Relaxed crystal structures

BaLuFe4O7 (P1), relaxed in r2SCAN+U:
{"group": "P1", "cell": {"a": 6.138, "b": 6.279, "c": 6.294, "alpha": 118.43, "beta": 118.32, "gamma": 91.69}, "sites": [["Ba", "1a", 0, 0, 0], ["Lu", "1a", 0.2626, 0.7558, 0.5008], ["Fe", "1a", 0.1274, 0.3563, 0.7479], ["Fe", "1a", 0.614, 0.8688, 0.2476], ["Fe", "1a", 0.6204, 0.3845, 0.7001], ["Fe", "1a", 0.6519, 0.3627, 0.2439], ["O", "1a", 0.0043, 0.9944, 0.5614], ["O", "1a", 0.0195, 0.5161, 0.0075], ["O", "1a", 0.0428, 0.4437, 0.476], ["O", "1a", 0.4423, 0.022, 0.4495], ["O", "1a", 0.5025, 0.4877, 0.9817], ["O", "1a", 0.5312, 0.9869, 0.9773], ["O", "1a", 0.5774, 0.5825, 0.5321]]}

Ba2FeNbO6 (Fm-3m), relaxed in r2SCAN+U:
{"group": "Fm-3m", "cell": {"a": 8.12}, "sites": [["Ba", "8c", 0.25, 0.25, 0.25], ["Fe", "4a", 0, 0, 0], ["Nb", "4b", 0.5, 0.5, 0.5], ["O", "24e", 0.2535, 0, 0]]}

BaLaFe2O6 (P4/mmm), relaxed in r2SCAN+U:
{"group": "P4/mmm", "cell": {"a": 5.596, "c": 3.898}, "sites": [["Ba", "1a", 0, 0, 0], ["La", "1c", 0.5, 0.5, 0], ["Fe", "2e", 0, 0.5, 0.5], ["O", "2f", 0, 0.5, 0], ["O", "4k", 0.2626, 0.2626, 0.5]]}

Ba2MnFeO6 (Cc), relaxed in r2SCAN+U:
{"group": "Cc", "cell": {"a": 5.712, "b": 9.778, "c": 9.333, "beta": 91.28}, "sites": [["Ba", "4a", 0, 0.0002, 0], ["Ba", "4a", 0.0027, 0.3294, 0.2512], ["Mn", "4a", 0.0129, 0.3377, 0.616], ["Fe", "4a", 0.0023, 0.3362, 0.8924], ["O", "4a", 0.7341, 0.2475, 0.0007], ["O", "4a", 0.2397, 0.2541, 1.0024], ["O", "4a", -0.0058, 0.4999, 0.9979], ["O", "4a", 0.2366, 0.4149, 0.7359], ["O", "4a", 0.7923, 0.4098, 0.7517], ["O", "4a", 0.01, 0.1934, 0.7517]]}

Ba2MnFeO6 (P-3m1), relaxed in r2SCAN+U:
{"group": "P-3m1", "cell": {"a": 5.666, "c": 9.291}, "sites": [["Ba", "1a", 0, 0, 0], ["Ba", "1b", 0, 0, 0.5], ["Ba", "2d", "1/3", "2/3", 0.2452], ["Mn", "2d", "1/3", "2/3", 0.8872], ["Fe", "2d", "1/3", "2/3", 0.6118], ["O", "3e", 0.5, 0, 0], ["O", "3f", 0.5, 0, 0.5], ["O", "6i", 0.1863, 0.8137, 0.7537]]}

Ba2FeAlO6 (P63mc), relaxed in r2SCAN+U:
{"group": "P6_3mc", "cell": {"a": 5.624, "c": 9.186}, "sites": [["Ba", "2a", 0, 0, 0], ["Ba", "2b", "1/3", "2/3", 0.2576], ["Al", "2b", "1/3", "2/3", 0.6161], ["Fe", "2b", "1/3", "2/3", 0.8956], ["O", "6c", 0.4988, 0.5012, 0.0102], ["O", "6c", 0.1881, 0.8119, 0.7638]]}

Ba2CoFeO6 (Cc), relaxed in r2SCAN+U:
{"group": "Cc", "cell": {"a": 5.656, "b": 9.852, "c": 9.343, "beta": 91.14}, "sites": [["Ba", "4a", 0, 0.0001, 0], ["Ba", "4a", 0.0004, 0.3364, 0.7468], ["Co", "4a", 0.0042, 0.3303, 0.3875], ["Fe", "4a", 0.0079, 0.3325, 0.1112], ["O", "4a", 0.0016, 0.1823, 0.2334], ["O", "4a", 0.2304, 0.4062, 0.236], ["O", "4a", 0.2336, 0.2529, 0.9973], ["O", "4a", 0.2428, 0.251, 0.4954], ["O", "4a", 0.286, 0.0969, 0.7442], ["O", "4a", 0.4925, 0.0094, 0.5004]]}

BaFe2Ti2O8 (C2/m), relaxed in r2SCAN+U:
{"group": "C2/m", "cell": {"a": 12.52, "b": 3.986, "c": 6.409, "beta": 107.02}, "sites": [["Ba", "2b", 0, 0.5, 0], ["Ti", "4i", 0.2142, 0, 0.2925], ["Fe", "4i", 0.1023, 0, 0.6763], ["O", "4i", 0.1451, 0, 0.0079], ["O", "4i", 0.2667, 0, 0.6534], ["O", "4i", 0.0608, 0, 0.3499], ["O", "4i", 0.3671, 0, 0.3008]]}

Ba2MnFeO6 (C2), relaxed in r2SCAN+U:
{"group": "C2", "cell": {"a": 5.69, "b": 9.79, "c": 9.337, "beta": 91.47}, "sites": [["Ba", "2a", 0, 0.6667, 0], ["Ba", "2b", 0, 0.3271, 0.5], ["Ba", "4c", 0.0013, -0.0035, 0.2525], ["Fe", "4c", -0.0045, 0.3336, 0.1414], ["Mn", "4c", 0.5041, 0.1614, 0.3645], ["O", "2a", 0, 0.1908, 0], ["O", "4c", 0.2263, 0.4098, 0.9819], ["O", "4c", 0.7398, 0.2411, 0.2564], ["O", "4c", 0.2457, 0.2481, 0.2472], ["O", "4c", 1.0058, 0.4953, 0.2526], ["O", "2b", 0, 0.8062, 0.5], ["O", "4c", 0.7187, 0.0878, 0.5019]]}
